Relaxed structures from a DFT study of Ta(CH3O)3N adsorbed on N-terminated ε-TaN(10-11)

They can include metastable forms and reference structures, such as a clean host or a free molecule. Learned potentials proposed many of the starting structures, and made any amorphous part.

A slab (C3H9N49O3Ta49), relaxed in rev-vdW-DF2 with the first 56 atoms held:
113
Lattice="10.7408 0 0 0 10.4199 0 0 0 27.5" pbc="T T F"
N 3.712 1.023 6
N 9.083 3.628 6
N 3.712 6.233 6
N 9.083 8.838 6
Ta 5.541 0 6.553
Ta 0.17 2.605 6.553
Ta 5.541 5.21 6.553
Ta 0.17 7.815 6.553
Ta 2.224 0 6.961
N 7.594 0.559 6.961
Ta 7.594 2.605 6.961
N 2.224 3.164 6.961
Ta 2.224 5.21 6.961
N 7.594 5.769 6.961
Ta 7.594 7.815 6.961
N 2.224 8.374 6.961
Ta 9.648 0 7.369
Ta 4.277 2.605 7.369
Ta 9.648 5.21 7.369
Ta 4.277 7.815 7.369
N 0.735 1.023 7.922
N 6.106 3.628 7.922
N 0.735 6.233 7.922
N 6.106 8.838 7.922
N 5.292 1.023 8.447
N 10.662 3.628 8.447
N 5.292 6.233 8.447
N 10.662 8.838 8.447
Ta 7.12 0 9
Ta 1.75 2.605 9
Ta 7.12 5.21 9
Ta 1.75 7.815 9
Ta 3.803 0 9.408
N 9.174 0.559 9.408
Ta 9.174 2.605 9.408
N 3.803 3.164 9.408
Ta 3.803 5.21 9.408
N 9.174 5.769 9.408
Ta 9.174 7.815 9.408
N 3.803 8.374 9.408
Ta 0.486 0 9.816
Ta 5.857 2.605 9.816
Ta 0.486 5.21 9.816
Ta 5.857 7.815 9.816
N 2.315 1.023 10.369
N 7.685 3.628 10.369
N 2.315 6.233 10.369
N 7.685 8.838 10.369
N 6.872 1.023 10.894
N 1.501 3.628 10.894
N 6.872 6.233 10.894
N 1.501 8.838 10.894
Ta 8.7 0 11.447
Ta 3.33 2.605 11.447
Ta 8.7 5.21 11.447
Ta 3.33 7.815 11.447
N 0.009 0.567 11.843
Ta 5.396 5.189 11.849
N 0.014 5.757 11.843
N 5.375 8.364 11.847
Ta 0.017 2.606 11.863
N 5.39 3.151 11.866
Ta 0.029 7.797 11.853
Ta 5.385 10.409 11.863
Ta 2.06 0.002 12.291
Ta 7.445 2.616 12.274
Ta 2.074 5.201 12.261
Ta 7.436 7.807 12.266
N 3.892 1.026 12.811
N 9.264 3.635 12.799
N 3.909 6.224 12.786
N 9.268 8.829 12.781
N 3.04 3.598 13.333
N 8.423 6.224 13.334
N 8.387 1 13.358
N 3.052 8.797 13.378
Ta 10.257 0.008 13.873
Ta 5.001 2.607 13.938
Ta 10.341 5.227 13.91
Ta 4.986 7.811 13.923
Ta 6.836 10.372 14.244
N 1.601 0.571 14.331
N 7.01 3.204 14.33
Ta 6.879 5.213 14.274
N 1.649 5.763 14.312
Ta 1.508 7.749 14.257
N 7.023 8.369 14.337
Ta 1.548 2.663 14.375
Ta 3.739 5.23 14.588
Ta 9.127 7.833 14.584
Ta 9.095 2.617 14.673
Ta 3.752 10.387 14.694
N 0.002 3.664 15.136
N 5.384 0.959 15.176
N 5.387 6.185 15.166
N 0.077 8.826 15.277
N 9.846 1.043 15.743
Ta 0.735 0.152 16.312
O 1.728 1.957 16.486
O 2.863 9.817 16.476
H 4.059 8.383 17.394
H 2.614 3.516 17.505
C 1.738 2.848 17.6
H 0.82 3.457 17.611
C 3.542 9.323 17.643
H 4.285 10.065 17.978
O 0.323 10.053 18.104
H 2.805 9.15 18.44
H 1.823 2.27 18.534
H 9.054 10.166 18.601
H 9.796 8.534 18.704
C 9.967 9.611 18.876
H 10.178 9.767 19.945

A slab (C3H9N49O3Ta49), relaxed in rev-vdW-DF2 with the first 56 atoms held:
113
Lattice="10.7408 0 0 0 10.4199 0 0 0 27.5" pbc="T T F"
N 3.712 1.023 6
N 9.083 3.628 6
N 3.712 6.233 6
N 9.083 8.838 6
Ta 5.541 0 6.553
Ta 0.17 2.605 6.553
Ta 5.541 5.21 6.553
Ta 0.17 7.815 6.553
Ta 2.224 0 6.961
N 7.594 0.559 6.961
Ta 7.594 2.605 6.961
N 2.224 3.164 6.961
Ta 2.224 5.21 6.961
N 7.594 5.769 6.961
Ta 7.594 7.815 6.961
N 2.224 8.374 6.961
Ta 9.648 0 7.369
Ta 4.277 2.605 7.369
Ta 9.648 5.21 7.369
Ta 4.277 7.815 7.369
N 0.735 1.023 7.922
N 6.106 3.628 7.922
N 0.735 6.233 7.922
N 6.106 8.838 7.922
N 5.292 1.023 8.447
N 10.662 3.628 8.447
N 5.292 6.233 8.447
N 10.662 8.838 8.447
Ta 7.12 0 9
Ta 1.75 2.605 9
Ta 7.12 5.21 9
Ta 1.75 7.815 9
Ta 3.803 0 9.408
N 9.174 0.559 9.408
Ta 9.174 2.605 9.408
N 3.803 3.164 9.408
Ta 3.803 5.21 9.408
N 9.174 5.769 9.408
Ta 9.174 7.815 9.408
N 3.803 8.374 9.408
Ta 0.486 0 9.816
Ta 5.857 2.605 9.816
Ta 0.486 5.21 9.816
Ta 5.857 7.815 9.816
N 2.315 1.023 10.369
N 7.685 3.628 10.369
N 2.315 6.233 10.369
N 7.685 8.838 10.369
N 6.872 1.023 10.894
N 1.501 3.628 10.894
N 6.872 6.233 10.894
N 1.501 8.838 10.894
Ta 8.7 0 11.447
Ta 3.33 2.605 11.447
Ta 8.7 5.21 11.447
Ta 3.33 7.815 11.447
Ta 0.025 2.584 11.849
N 5.385 3.152 11.843
N 0.005 5.759 11.847
N 5.38 8.381 11.843
Ta 5.387 0.001 11.863
N 0.019 0.545 11.865
Ta 5.399 5.192 11.853
Ta 0.014 7.803 11.863
Ta 2.074 0.011 12.274
Ta 7.444 2.596 12.261
Ta 2.066 5.202 12.265
Ta 7.43 7.817 12.291
N 3.893 1.029 12.799
N 9.279 3.619 12.786
N 3.898 6.224 12.781
N 9.262 8.841 12.811
N 8.411 0.993 13.333
N 3.053 3.619 13.334
N 8.422 6.192 13.378
N 3.017 8.815 13.359
Ta 10.371 0.002 13.938
Ta 4.971 2.622 13.911
Ta 10.357 5.206 13.923
Ta 4.887 7.823 13.873
Ta 1.465 7.767 14.244
N 1.639 0.599 14.33
Ta 1.508 2.609 14.274
N 7.019 3.158 14.312
Ta 6.878 5.144 14.257
N 1.652 5.764 14.337
N 6.971 8.386 14.331
Ta 6.919 0.058 14.375
Ta 9.109 2.626 14.588
Ta 3.756 5.228 14.584
Ta 3.725 0.012 14.673
Ta 9.122 7.782 14.694
N 5.372 1.058 15.137
N 0.016 3.58 15.166
N 0.013 8.774 15.177
N 5.448 6.221 15.277
N 4.477 8.858 15.744
Ta 6.104 7.966 16.313
O 8.23 7.204 16.472
O 7.102 9.769 16.485
H 9.446 5.777 17.377
H 7.983 0.908 17.508
C 7.106 0.24 17.599
H 6.189 0.849 17.607
C 8.908 6.702 17.637
H 9.633 7.452 17.993
O 5.696 7.469 18.112
H 8.167 6.5 18.424
H 7.186 10.082 18.533
H 3.674 7.555 18.566
H 4.476 5.974 18.851
C 4.602 7.068 18.91
H 4.787 7.343 19.96

A slab (C3H9N49O3Ta49), relaxed in rev-vdW-DF2 with the first 56 atoms held:
113
Lattice="10.7408 0 0 0 10.4199 0 0 0 27.5" pbc="T T F"
N 3.712 1.023 6
N 9.083 3.628 6
N 3.712 6.233 6
N 9.083 8.838 6
Ta 5.541 0 6.553
Ta 0.17 2.605 6.553
Ta 5.541 5.21 6.553
Ta 0.17 7.815 6.553
Ta 2.224 0 6.961
N 7.594 0.559 6.961
Ta 7.594 2.605 6.961
N 2.224 3.164 6.961
Ta 2.224 5.21 6.961
N 7.594 5.769 6.961
Ta 7.594 7.815 6.961
N 2.224 8.374 6.961
Ta 9.648 0 7.369
Ta 4.277 2.605 7.369
Ta 9.648 5.21 7.369
Ta 4.277 7.815 7.369
N 0.735 1.023 7.922
N 6.106 3.628 7.922
N 0.735 6.233 7.922
N 6.106 8.838 7.922
N 5.292 1.023 8.447
N 10.662 3.628 8.447
N 5.292 6.233 8.447
N 10.662 8.838 8.447
Ta 7.12 0 9
Ta 1.75 2.605 9
Ta 7.12 5.21 9
Ta 1.75 7.815 9
Ta 3.803 0 9.408
N 9.174 0.559 9.408
Ta 9.174 2.605 9.408
N 3.803 3.164 9.408
Ta 3.803 5.21 9.408
N 9.174 5.769 9.408
Ta 9.174 7.815 9.408
N 3.803 8.374 9.408
Ta 0.486 0 9.816
Ta 5.857 2.605 9.816
Ta 0.486 5.21 9.816
Ta 5.857 7.815 9.816
N 2.315 1.023 10.369
N 7.685 3.628 10.369
N 2.315 6.233 10.369
N 7.685 8.838 10.369
N 6.872 1.023 10.894
N 1.501 3.628 10.894
N 6.872 6.233 10.894
N 1.501 8.838 10.894
Ta 8.7 0 11.447
Ta 3.33 2.605 11.447
Ta 8.7 5.21 11.447
Ta 3.33 7.815 11.447
N 0.009 0.566 11.843
Ta 5.396 5.189 11.849
N 0.014 5.757 11.843
N 5.376 8.364 11.847
Ta 0.017 2.606 11.863
N 5.39 3.15 11.866
Ta 0.029 7.797 11.853
Ta 5.384 10.409 11.863
Ta 2.06 0.002 12.291
Ta 7.445 2.616 12.274
Ta 2.074 5.201 12.261
Ta 7.436 7.807 12.266
N 3.892 1.026 12.811
N 9.264 3.634 12.8
N 3.909 6.224 12.786
N 9.268 8.829 12.781
N 3.041 3.598 13.333
N 8.423 6.224 13.334
N 8.388 1 13.359
N 3.052 8.796 13.378
Ta 10.257 0.008 13.873
Ta 5.001 2.607 13.938
Ta 10.341 5.226 13.911
Ta 4.986 7.811 13.922
Ta 6.836 10.372 14.244
N 1.6 0.57 14.331
N 7.01 3.204 14.33
Ta 6.879 5.213 14.274
N 1.649 5.763 14.312
Ta 1.508 7.749 14.257
N 7.023 8.369 14.337
Ta 1.549 2.663 14.374
Ta 3.739 5.23 14.588
Ta 9.127 7.833 14.584
Ta 9.095 2.617 14.673
Ta 3.752 10.387 14.693
N 0.003 3.663 15.137
N 5.384 0.959 15.176
N 5.387 6.185 15.166
N 0.077 8.826 15.277
N 9.846 1.042 15.744
Ta 0.735 0.153 16.313
O 1.734 1.954 16.483
O 2.861 9.808 16.471
H 4.059 8.365 17.374
H 2.654 3.495 17.497
C 1.766 2.845 17.597
H 0.86 3.47 17.613
C 3.538 9.3 17.634
H 4.277 10.04 17.981
O 0.334 10.06 18.109
H 2.799 9.114 18.426
H 1.844 2.265 18.53
H 9.057 10.088 18.586
H 9.895 8.515 18.81
C 9.999 9.609 18.904
H 10.19 9.854 19.961

A slab (C3H9N49O3Ta49), relaxed in rev-vdW-DF2 with the first 56 atoms held:
113
Lattice="10.7408 0 0 0 10.4199 0 0 0 27.5" pbc="T T F"
N 3.712 1.023 6
N 9.083 3.628 6
N 3.712 6.233 6
N 9.083 8.838 6
Ta 5.541 0 6.553
Ta 0.17 2.605 6.553
Ta 5.541 5.21 6.553
Ta 0.17 7.815 6.553
Ta 2.224 0 6.961
N 7.594 0.559 6.961
Ta 7.594 2.605 6.961
N 2.224 3.164 6.961
Ta 2.224 5.21 6.961
N 7.594 5.769 6.961
Ta 7.594 7.815 6.961
N 2.224 8.374 6.961
Ta 9.648 0 7.369
Ta 4.277 2.605 7.369
Ta 9.648 5.21 7.369
Ta 4.277 7.815 7.369
N 0.735 1.023 7.922
N 6.106 3.628 7.922
N 0.735 6.233 7.922
N 6.106 8.838 7.922
N 5.292 1.023 8.447
N 10.662 3.628 8.447
N 5.292 6.233 8.447
N 10.662 8.838 8.447
Ta 7.12 0 9
Ta 1.75 2.605 9
Ta 7.12 5.21 9
Ta 1.75 7.815 9
Ta 3.803 0 9.408
N 9.174 0.559 9.408
Ta 9.174 2.605 9.408
N 3.803 3.164 9.408
Ta 3.803 5.21 9.408
N 9.174 5.769 9.408
Ta 9.174 7.815 9.408
N 3.803 8.374 9.408
Ta 0.486 0 9.816
Ta 5.857 2.605 9.816
Ta 0.486 5.21 9.816
Ta 5.857 7.815 9.816
N 2.315 1.023 10.369
N 7.685 3.628 10.369
N 2.315 6.233 10.369
N 7.685 8.838 10.369
N 6.872 1.023 10.894
N 1.501 3.628 10.894
N 6.872 6.233 10.894
N 1.501 8.838 10.894
Ta 8.7 0 11.447
Ta 3.33 2.605 11.447
Ta 8.7 5.21 11.447
Ta 3.33 7.815 11.447
N 0.005 0.549 11.847
N 5.38 3.171 11.843
Ta 0.025 7.794 11.849
N 5.385 8.362 11.843
Ta 0.014 2.594 11.863
Ta 5.387 5.211 11.863
N 0.019 5.755 11.866
Ta 5.399 10.402 11.853
Ta 7.431 2.607 12.291
Ta 2.074 5.221 12.274
Ta 7.444 7.806 12.261
Ta 2.066 10.412 12.266
N 3.898 1.014 12.781
N 9.262 3.631 12.811
N 3.893 6.239 12.799
N 9.279 8.829 12.786
N 8.411 6.203 13.333
N 3.053 8.829 13.334
N 8.422 0.982 13.378
N 3.017 3.605 13.358
Ta 4.887 2.613 13.873
Ta 10.371 5.212 13.938
Ta 4.971 7.832 13.91
Ta 10.357 10.416 13.923
Ta 1.465 2.557 14.244
N 1.653 0.554 14.337
N 6.971 3.176 14.331
N 1.639 5.809 14.33
Ta 1.508 7.819 14.274
N 7.019 8.368 14.312
Ta 6.878 10.354 14.257
Ta 6.919 5.268 14.375
Ta 3.757 0.018 14.584
Ta 9.109 7.836 14.588
Ta 9.122 2.572 14.694
Ta 3.725 5.222 14.673
N 5.372 6.269 15.136
N 0.013 3.564 15.176
N 0.016 8.79 15.166
N 5.448 1.012 15.277
N 4.476 3.648 15.743
Ta 6.105 2.757 16.313
O 8.233 2.004 16.477
O 7.1 4.562 16.485
H 9.447 0.586 17.399
H 7.99 6.117 17.505
C 8.914 1.517 17.646
C 7.111 5.453 17.598
H 6.196 6.066 17.608
H 9.642 2.27 17.988
O 5.695 2.251 18.109
H 8.175 1.331 18.439
H 3.666 2.3 18.535
H 7.191 4.875 18.532
H 4.495 0.737 18.843
C 4.599 1.833 18.895
H 4.765 2.121 19.945

A slab (C3H9N49O3Ta49), relaxed in rev-vdW-DF2 with the first 56 atoms held:
113
Lattice="10.7408 0 0 0 10.4199 0 0 0 27.5" pbc="T T F"
N 3.712 1.023 6
N 9.083 3.628 6
N 3.712 6.233 6
N 9.083 8.838 6
Ta 5.541 0 6.553
Ta 0.17 2.605 6.553
Ta 5.541 5.21 6.553
Ta 0.17 7.815 6.553
Ta 2.224 0 6.961
N 7.594 0.559 6.961
Ta 7.594 2.605 6.961
N 2.224 3.164 6.961
Ta 2.224 5.21 6.961
N 7.594 5.769 6.961
Ta 7.594 7.815 6.961
N 2.224 8.374 6.961
Ta 9.648 0 7.369
Ta 4.277 2.605 7.369
Ta 9.648 5.21 7.369
Ta 4.277 7.815 7.369
N 0.735 1.023 7.922
N 6.106 3.628 7.922
N 0.735 6.233 7.922
N 6.106 8.838 7.922
N 5.292 1.023 8.447
N 10.662 3.628 8.447
N 5.292 6.233 8.447
N 10.662 8.838 8.447
Ta 7.12 0 9
Ta 1.75 2.605 9
Ta 7.12 5.21 9
Ta 1.75 7.815 9
Ta 3.803 0 9.408
N 9.174 0.559 9.408
Ta 9.174 2.605 9.408
N 3.803 3.164 9.408
Ta 3.803 5.21 9.408
N 9.174 5.769 9.408
Ta 9.174 7.815 9.408
N 3.803 8.374 9.408
Ta 0.486 0 9.816
Ta 5.857 2.605 9.816
Ta 0.486 5.21 9.816
Ta 5.857 7.815 9.816
N 2.315 1.023 10.369
N 7.685 3.628 10.369
N 2.315 6.233 10.369
N 7.685 8.838 10.369
N 6.872 1.023 10.894
N 1.501 3.628 10.894
N 6.872 6.233 10.894
N 1.501 8.838 10.894
Ta 8.7 0 11.447
Ta 3.33 2.605 11.447
Ta 8.7 5.21 11.447
Ta 3.33 7.815 11.447
N 5.377 3.165 11.847
Ta 0.022 7.799 11.848
N 0.009 0.551 11.858
Ta 0.014 2.594 11.858
Ta 5.386 5.204 11.856
N 0.018 5.757 11.865
N 5.378 8.366 11.854
Ta 5.39 10.408 11.858
Ta 7.428 2.606 12.267
Ta 2.074 5.214 12.274
Ta 7.437 7.814 12.26
Ta 2.074 10.418 12.271
N 3.907 1.022 12.808
N 9.266 3.631 12.803
N 3.896 6.234 12.803
N 9.277 8.832 12.789
N 8.409 0.996 13.341
N 8.421 6.222 13.317
N 3.02 3.585 13.368
N 3.049 8.824 13.356
Ta 10.329 0.013 13.932
Ta 4.95 2.607 13.901
Ta 10.346 5.227 13.941
Ta 4.966 7.809 13.928
Ta 1.443 2.587 14.249
Ta 6.885 10.378 14.249
N 1.61 0.581 14.302
N 6.975 3.208 14.294
Ta 6.89 5.229 14.252
N 1.629 5.8 14.325
Ta 1.493 7.811 14.265
N 7.002 8.383 14.315
Ta 9.061 2.642 14.621
Ta 9.097 7.844 14.594
Ta 3.691 5.213 14.668
Ta 3.678 10.418 14.667
N 5.406 6.189 15.13
N 5.437 0.985 15.235
N 10.72 3.581 15.173
N 0.003 8.79 15.162
N 4.265 3.568 15.775
H 8.279 1.796 16.63
O 3.434 0.428 16.706
Ta 4.76 2.115 16.867
H 8.092 3.605 17.014
H 1.468 0.954 17.215
H 1.846 9.629 17.248
C 7.879 2.574 17.361
C 2.237 0.21 17.478
O 6.52 2.371 17.564
H 2.396 4.105 18.221
H 8.444 2.395 18.29
O 3.754 2.557 18.435
H 2.487 0.29 18.544
C 2.696 3.329 18.948
H 1.819 2.694 19.164
H 3.014 3.816 19.883
